Relaxed surfaces of Co21Sn2B6 (Fm-3m)

Miller indices refer to the conventional cell with roughly a = 10.6 Å. A slab's termination, or an adsorbate's site, needn't be the most stable one. Unless it was free, the lattice is the bulk crystal's, which may come from another functional.

A (111) slab (12 B, 42 Co and 4 Sn atoms, net moment 59.5 μB), relaxed in r2SCAN with the first 23 atoms held:
58
Lattice="7.4342 0 0 -3.7171 6.4382 0 0 0 25.4681" pbc="T T F"
Co 2.016 1.164 10.869
Co 5.418 1.164 10.869
Co 3.717 4.11 10.869
Co 0 2.829 11.141
Co -1.267 5.024 11.141
Co 1.267 5.024 11.141
B 3.717 0.204 11.548
B 2.035 3.117 11.548
B 5.399 3.117 11.548
Sn 0 0 11.692
Co 3.717 2.146 12.258
Co 2.45 0.048 13.21
Co 4.984 0.048 13.21
Co 1.267 2.098 13.21
Co 6.167 2.098 13.21
Co 0 4.292 13.21
Co 2.534 4.292 13.21
Co 4.9 4.292 13.21
Co 0 0 14.162
Sn 3.717 2.146 14.727
B 0 1.942 14.872
B -2.035 5.467 14.872
B 2.035 5.467 14.872
Sn 0 4.292 6.584
Co 2.458 0.033 7.245
Co 4.976 0.033 7.245
Co 1.257 2.112 7.245
Co 6.177 2.112 7.245
Co 2.517 4.293 7.245
Co 4.917 4.293 7.245
Co 0 0 7.31
Co 3.717 2.146 8.018
B 2.045 1.181 8.863
B 5.389 1.181 8.863
B 3.717 4.077 8.863
Co 0 1.455 9.251
Co -2.457 5.711 9.251
Co 2.457 5.711 9.251
Co -1.844 3.228 9.425
Co 1.844 3.228 9.425
Co 0 6.421 9.425
Co -1.267 3.561 15.3
Co 1.267 3.561 15.3
Co 0 5.755 15.3
Co 1.707 0.986 15.53
Co 5.727 0.986 15.53
Co 3.717 4.467 15.53
Co 0 1.929 16.977
Co -2.046 5.474 16.977
Co 2.046 5.474 16.977
Co 3.717 0.679 17.22
Co 2.446 2.88 17.22
Co 4.988 2.88 17.22
B 1.715 0.99 17.522
B 5.719 0.99 17.522
B 3.717 4.458 17.522
Sn 0 4.292 17.761
Co 0 0 18.269

A (100) slab (12 B, 42 Co and 4 Sn atoms, net moment 59.2 μB), relaxed in r2SCAN with the first 29 atoms held:
58
Lattice="7.4342 0 0 0 7.4342 0 0 0 24.2065" pbc="T T F"
Co 0 0 10.018
Co 2.534 0 10.018
Co 4.9 0 10.018
B 2.035 2.035 10.018
B 5.399 2.035 10.018
Co 0 2.534 10.018
Co 0 4.9 10.018
B 2.035 5.399 10.018
B 5.399 5.399 10.018
Co 3.717 2.016 11.221
Co 2.016 3.717 11.221
Co 5.418 3.717 11.221
Co 3.717 5.418 11.221
Co 1.267 1.267 11.81
Co 6.167 1.267 11.81
Co 1.267 6.167 11.81
Co 6.167 6.167 11.81
B 3.717 3.717 12.397
Sn 3.717 0 12.646
Sn 0 3.717 12.646
B 0 0 12.896
Co 2.45 2.45 13.483
Co 4.984 2.45 13.483
Co 2.45 4.984 13.483
Co 4.984 4.984 13.483
Co 1.701 0 14.072
Co 5.733 0 14.072
Co 0 1.701 14.072
Co 0 5.733 14.072
Sn 3.717 0 7.348
Sn 0 3.717 7.348
B 0 0 7.848
B 3.717 3.717 8.031
Co 1.34 1.34 8.235
Co 6.095 1.34 8.235
Co 1.34 6.095 8.235
Co 6.095 6.095 8.235
Co 3.717 1.989 8.835
Co 1.989 3.717 8.835
Co 5.445 3.717 8.835
Co 3.717 5.445 8.835
B 1.635 1.635 15.235
B 5.799 1.635 15.235
B 1.635 5.799 15.235
B 5.799 5.799 15.235
Co 3.717 1.2 15.312
Co 1.2 3.717 15.312
Co 3.717 3.717 15.263
Co 6.234 3.717 15.312
Co 3.717 6.234 15.312
Co 1.81 0 16.543
Co 5.624 0 16.543
Co 0 1.81 16.543
Co 0 5.624 16.543
Co 2.466 2.466 16.929
Co 4.968 2.466 16.929
Co 2.466 4.968 16.929
Co 4.968 4.968 16.929

A (110) slab (18 B, 63 Co and 6 Sn atoms, net moment 86.8 μB), relaxed in r2SCAN:
87
Lattice="7.4342 0 0 0 10.5135 0 0 0 25.1159" pbc="T T F"
Co 0 4.035 7.195
Co 0 6.478 7.195
B 1.597 5.257 7.343
B 5.837 5.257 7.343
Co 1.169 1.759 7.755
Co 6.266 1.759 7.755
Co 3.717 5.257 7.751
Co 1.169 8.755 7.755
Co 6.266 8.755 7.755
Sn 3.717 2.383 8.469
Sn 3.717 8.131 8.469
Co 2.496 0 8.838
Co 4.939 0 8.838
Co 1.808 3.999 8.825
Co 5.626 3.999 8.825
Co 1.808 6.515 8.825
Co 5.626 6.515 8.825
Co 0 0 8.898
B 0 2.961 8.9
B 0 7.553 8.9
Co 1.27 1.804 10.138
Co 6.164 1.804 10.138
Co 3.717 5.257 10.094
Co 1.27 8.709 10.138
Co 6.164 8.709 10.138
Co 0 4.065 10.531
B 1.659 5.257 10.482
B 5.775 5.257 10.482
Co 0 6.448 10.531
Co 3.717 1.228 10.793
Co 3.717 9.285 10.793
B 2.051 0 10.885
B 5.383 0 10.885
Co 2.464 3.472 11.288
Co 4.97 3.472 11.288
Co 2.464 7.042 11.288
Co 4.97 7.042 11.288
Co 0 0 11.374
Co 2.045 1.208 12.558
Co 5.389 1.208 12.558
B 3.717 2.374 12.558
Sn 0 2.633 12.558
Co 1.191 5.257 12.558
Co 3.717 5.257 12.558
Co 6.243 5.257 12.558
Sn 0 7.881 12.558
B 3.717 8.139 12.558
Co 2.045 9.306 12.558
Co 5.389 9.306 12.558
Co 0 0 13.741
Co 2.464 3.472 13.828
Co 4.97 3.472 13.828
Co 2.464 7.042 13.828
Co 4.97 7.042 13.828
B 2.051 0 14.231
B 5.383 0 14.231
Co 3.717 1.228 14.323
Co 3.717 9.285 14.323
Co 0 4.065 14.585
B 1.659 5.257 14.634
B 5.775 5.257 14.634
Co 0 6.448 14.585
Co 1.27 1.804 14.978
Co 6.164 1.804 14.978
Co 3.717 5.257 15.022
Co 1.27 8.709 14.978
Co 6.164 8.709 14.978
Co 0 0 16.218
B 0 2.961 16.216
B 0 7.553 16.216
Co 2.496 0 16.278
Co 4.939 0 16.278
Co 1.808 3.999 16.291
Co 5.626 3.999 16.291
Co 1.808 6.515 16.291
Co 5.626 6.515 16.291
Sn 3.717 2.383 16.647
Sn 3.717 8.131 16.647
Co 1.169 1.759 17.361
Co 6.266 1.759 17.361
Co 3.717 5.257 17.365
Co 1.169 8.755 17.361
Co 6.266 8.755 17.361
B 1.597 5.257 17.773
B 5.837 5.257 17.773
Co 0 4.035 17.921
Co 0 6.478 17.921
